Relaxed structures: La2NiGaSi2

Films of La2NiGaSi2 with (100) faces were cut to different thicknesses. Each has the bulk's composition, and bare surfaces. Indices refer to the conventional cell of the ordered crystal (Imm2). On the tetragonal axes of the simpler crystal in which Ni and Ga aren't told apart, (100) is of the type {100}. The in-plane lattice was held at the bulk's, and all atoms relaxed.

La2NiGaSi2 (Imm2), relaxed in r2SCAN:
{"group": "Imm2", "cell": {"a": 4.189, "b": 4.268, "c": 14.451}, "sites": [["Ga", "2b", 0, 0.5, 0.1716], ["La", "2a", 0, 0, 0.0004], ["La", "2b", 0, 0.5, 0.7603], ["Ni", "2a", 0, 0, 0.4193], ["Si", "2a", 0, 0, 0.5788], ["Si", "2b", 0, 0.5, 0.3426]]}

The (100) surface of La2NiGaSi2 (Imm2), 4.1 Å film, relaxed in r2SCAN:
12
Lattice="14.4524 0 0 0 4.2675 0 0 0 15.0744" pbc="T T F"
La 7.603 2.134 6.008
La 3.129 0 6.22
Ga 10.112 0 6.511
Si 0.954 2.134 7.04
Ni 6.011 0 7.262
Si 5.043 2.134 7.428
Si 12.269 0 7.646
Ni 13.237 2.134 7.812
Si 8.18 0 8.034
Ga 2.886 2.134 8.563
La 10.355 2.134 8.854
La 0.377 0 9.066

The (100) surface of La2NiGaSi2 (Imm2), 4.1 Å film, relaxed in PBEsol:
12
Lattice="14.3598 0 0 0 4.1912 0 0 0 15.0744" pbc="T T F"
La 7.528 2.096 6.028
La 3.142 0 6.277
Ga 10.014 0 6.453
Si 0.961 2.096 7.02
Ni 5.976 0 7.316
Si 5.021 2.096 7.523
Si 12.201 0 7.552
Ni 13.156 2.096 7.759
Si 8.141 0 8.055
Ga 2.834 2.096 8.622
La 10.322 2.096 8.797
La 0.348 0 9.046

The (100) surface of La2NiGaSi2 (Imm2), 6.2 Å film, relaxed in r2SCAN:
18
Lattice="14.4524 0 0 0 4.2675 0 0 0 17.1489" pbc="T T F"
Ga 9.751 0 6.305
Si 1.167 2.134 6.447
La 3.455 0 6.535
Si 12.23 0 6.623
Ni 13.286 2.134 6.56
La 7.356 2.134 6.68
La 0.077 0 8.574
Ni 6.088 0 8.574
Si 8.48 0 8.574
Ga 2.405 2.134 8.574
Si 4.89 2.134 8.574
La 11.029 2.134 8.574
Si 12.23 0 10.526
La 7.356 2.134 10.468
La 3.455 0 10.614
Ni 13.286 2.134 10.589
Si 1.167 2.134 10.702
Ga 9.751 0 10.844

The (100) surface of La2NiGaSi2 (Imm2), 6.2 Å film, relaxed in PBEsol:
18
Lattice="14.3598 0 0 0 4.1912 0 0 0 17.1489" pbc="T T F"
Ga 9.675 0 6.323
Si 1.168 2.096 6.45
La 3.48 0 6.56
Ni 13.211 2.096 6.636
Si 12.161 0 6.691
La 7.273 2.096 6.696
La 0.098 0 8.574
Ni 6.035 0 8.574
Si 8.411 0 8.574
Ga 2.396 2.096 8.574
Si 4.856 2.096 8.574
La 10.91 2.096 8.574
Si 12.161 0 10.458
La 7.273 2.096 10.453
Ni 13.211 2.096 10.513
La 3.48 0 10.589
Si 1.168 2.096 10.698
Ga 9.675 0 10.825

The (100) surface of La2NiGaSi2 (Imm2), 8.3 Å film, relaxed in r2SCAN:
24
Lattice="14.4524 0 0 0 4.2675 0 0 0 19.2233" pbc="T T F"
Ga 9.871 0 6.243
La 3.273 0 6.472
La 7.472 2.134 6.466
Si 1.003 2.134 6.621
Si 12.308 0 6.664
Ni 13.18 2.134 6.706
Ni 6.085 0 8.143
Si 4.926 2.134 8.155
Si 8.503 0 8.378
Ga 2.417 2.134 8.595
La 11.089 2.134 8.668
La 0.029 0 8.798
La 7.255 2.134 10.425
La 3.863 0 10.556
Ga 9.643 0 10.629
Si 1.277 2.134 10.845
Si 12.153 0 11.068
Ni 13.311 2.134 11.081
Ni 5.954 0 12.518
Si 8.229 0 12.603
Si 5.082 2.134 12.559
La 0.246 0 12.758
La 10.499 2.134 12.752
Ga 2.645 2.134 12.98

The (100) surface of La2NiGaSi2 (Imm2), 8.3 Å film, relaxed in PBEsol:
24
Lattice="14.3598 0 0 0 4.1912 0 0 0 19.2233" pbc="T T F"
Ga 9.77 0 6.242
La 3.308 0 6.51
La 7.371 2.096 6.504
Si 1.038 2.096 6.621
Si 12.228 0 6.683
Ni 13.134 2.096 6.729
Ni 6.035 0 8.179
Si 4.894 2.096 8.249
Si 8.431 0 8.403
Ga 2.409 2.096 8.616
La 10.996 2.096 8.64
La 0.028 0 8.789
La 7.208 2.096 10.435
La 3.816 0 10.583
Ga 9.589 0 10.607
Si 1.251 2.096 10.82
Si 12.074 0 10.974
Ni 13.215 2.096 11.045
Ni 5.954 0 12.495
Si 5.048 2.096 12.54
Si 8.218 0 12.603
La 0.191 0 12.719
La 10.488 2.096 12.713
Ga 2.59 2.096 12.982
